Relaxed surfaces of Ag3SbS4 (Pmn21)

Miller indices refer to the conventional cell with roughly a = 8.1 Å, b = 7.2 Å, c = 6.8 Å. A slab's termination, or an adsorbate's site, needn't be the most stable one. Unless it was free, the lattice is the bulk crystal's, which may come from another functional.

A (010) slab (12 Ag, 16 S and 4 Sb atoms), relaxed in r2SCAN:
32
Lattice="6.7604 0 0 0 8.0638 0 0 0 26.3149" pbc="T T F"
S 6.128 2.12 7.081
S 6.128 5.944 7.081
Ag 3.87 1.916 7.982
Ag 3.87 6.148 7.982
S 2.473 4.032 8.156
Sb 0.096 4.032 8.266
Ag 6.565 0 8.412
S 2.475 0 8.776
Ag 3.449 4.032 10.515
S 6.022 4.032 10.507
Sb 3.45 0 10.948
S 5.82 0 10.88
Ag 0.194 2.079 11.853
Ag 0.194 5.984 11.853
S 2.72 1.987 12.023
S 2.72 6.077 12.023
S 6.1 2.045 14.292
S 6.1 6.018 14.292
Ag 3.574 1.952 14.462
Ag 3.574 6.111 14.462
Sb 0.07 4.032 15.367
S 2.44 4.032 15.435
Ag 0.069 0 15.8
S 2.641 0 15.808
S 5.855 4.032 17.539
Ag 3.185 4.032 17.903
Sb 3.477 0 18.049
S 5.853 0 18.158
Ag 0.49 2.116 18.333
Ag 0.49 5.948 18.333
S 2.748 1.912 19.233
S 2.748 6.152 19.233

A (120) slab (24 Ag, 32 S and 8 Sb atoms), relaxed in r2SCAN:
64
Lattice="6.7604 0 0 0 17.6239 0 0 0 28.4926" pbc="T T F"
S 6.128 4.335 7.189
S 2.751 7.038 7.54
Ag 3.811 4.815 7.918
Ag 0.421 6.397 8.129
S 6.118 0.794 8.68
S 2.498 2.89 8.831
Sb 0.122 3.007 8.986
S 5.897 8.074 9.502
Sb 3.512 7.884 9.601
Ag 3.891 0.905 9.665
S 2.711 10.083 9.834
S 6.032 14.577 10.383
Ag 0.439 9.874 10.737
Ag 6.492 17.033 10.772
Ag 3.531 3.953 10.923
S 6.098 4.022 11.008
Ag 0.222 6.461 11.171
Ag 3.787 15.139 11.195
S 2.422 17.234 11.204
S 2.768 6.437 11.363
Ag 3.248 10.862 12.153
S 2.377 13.299 12.24
S 5.846 11.232 12.265
Sb 0.014 13.434 12.31
S 5.822 0.5 13.007
Sb 3.455 0.565 13.133
Ag 0.202 2.783 13.059
S 2.739 2.823 13.19
S 6.113 7.287 13.502
Ag 3.58 7.364 13.589
Ag 0 9.725 14.187
S 2.567 9.651 14.236
Ag 3.38 14.455 14.305
S 5.948 14.528 14.257
Ag 0.2 16.815 14.903
S 2.733 16.892 14.991
S 6.119 3.733 15.303
Ag 3.583 3.772 15.434
Sb 0.074 5.991 15.36
S 2.442 6.056 15.485
Sb 3.394 10.745 16.182
S 2.466 12.948 16.228
S 5.757 10.88 16.252
Ag 6.629 13.318 16.34
S 6.148 0.118 17.13
Ag 3.602 0.094 17.321
S 5.802 6.945 17.288
Ag 0.407 9.041 17.297
S 2.718 2.534 17.484
Ag 0.151 2.602 17.57
Ag 3.112 7.146 17.721
Ag 3.819 14.305 17.755
S 2.652 9.602 18.109
S 6.091 14.096 18.659
Ag 0.511 5.65 18.827
Sb 0.132 16.296 18.892
S 2.517 16.105 18.99
Sb 3.502 3.548 19.507
S 5.878 3.665 19.662
S 2.738 5.761 19.813
Ag 3.802 0.158 20.363
Ag 0.431 1.74 20.575
S 6.131 17.141 20.953
S 2.748 2.22 21.303

A (230) slab (36 Ag, 48 S and 12 Sb atoms), relaxed in r2SCAN with the first 62 atoms held:
96
Lattice="6.7604 0 0 0 28.0578 0 0 0 28.6796" pbc="T T F"
Ag 3.454 4.03 11.197
Ag 0.207 6.32 11.23
S 6.109 11.139 11.207
Sb 0.117 13.392 11.213
S 2.484 13.386 11.203
Ag 0.207 20.449 11.171
S 2.728 6.499 11.267
Sb 3.498 18.142 11.339
S 5.865 18.148 11.349
S 2.728 20.395 11.346
S 6.109 25.035 11.285
Ag 3.587 25.214 11.322
Ag 3.587 11.085 11.381
Ag 0.074 27.504 11.355
S 2.636 27.576 11.478
S 6.016 14.51 13.117
Ag 0.207 2.944 13.213
Ag 3.454 14.583 13.24
S 6.109 21.692 13.249
S 2.484 23.939 13.245
S 6.109 7.53 13.327
Ag 0.207 16.872 13.272
S 2.728 17.051 13.31
Sb 0.117 23.945 13.256
Sb 3.498 0.637 13.381
S 5.865 0.643 13.392
S 2.728 2.889 13.388
Ag 3.587 7.709 13.365
Ag 0.074 9.999 13.397
Ag 3.587 21.638 13.424
S 2.636 10.071 13.52
S 6.016 25.063 15.159
S 6.109 4.187 15.292
Sb 0.117 6.439 15.298
S 2.484 6.433 15.288
Ag 0.207 13.497 15.256
Ag 3.454 25.135 15.282
Ag 0.207 27.425 15.315
Sb 3.498 11.189 15.424
S 5.865 11.196 15.434
S 2.728 13.442 15.431
S 6.109 18.083 15.37
Ag 3.587 18.262 15.407
Ag 0.074 20.551 15.44
S 2.728 27.604 15.352
Ag 3.587 4.132 15.466
S 2.636 20.624 15.563
S 6.016 7.558 17.202
Ag 3.454 7.63 17.325
S 6.109 14.739 17.334
Sb 0.117 16.992 17.341
S 2.484 16.986 17.33
Ag 0.207 24.049 17.298
S 6.109 0.577 17.412
Ag 3.587 0.757 17.45
Ag 0.207 9.92 17.357
S 2.728 10.099 17.395
Ag 0.074 3.046 17.482
Ag 3.587 14.685 17.509
Sb 3.498 21.742 17.466
S 5.865 21.748 17.477
S 2.728 23.995 17.473
S 6.157 3.707 7.168
S 2.692 6.629 7.347
Ag 3.958 4.563 7.75
Ag 0.405 5.859 7.89
S 6.196 0.463 9.125
S 2.526 2.852 9.058
Sb 0.152 2.705 9.176
S 5.91 7.588 9.209
S 2.876 9.903 9.236
S 6.126 14.377 9.205
Sb 3.516 7.652 9.311
S 2.706 17.149 9.351
Ag 3.899 0.944 9.828
Ag 0.528 9.54 9.752
Ag 3.839 14.994 9.836
Ag 0.385 16.54 9.932
S 6.044 3.923 11.046
S 2.664 3.153 17.633
Ag 3.765 18.594 18.748
Ag 0.458 20.14 18.844
Ag 0.519 6.132 18.852
Ag 3.908 25.594 18.928
S 6.086 17.985 19.329
S 6.256 25.231 19.443
Sb 0.136 27.482 19.369
Sb 3.533 4.372 19.504
S 2.745 20.757 19.474
S 2.53 27.546 19.471
S 5.906 4.225 19.622
S 2.816 6.613 19.555
Ag 3.785 1.217 20.79
Ag 0.578 2.513 20.93
S 6.072 0.447 21.333
S 2.776 3.37 21.511
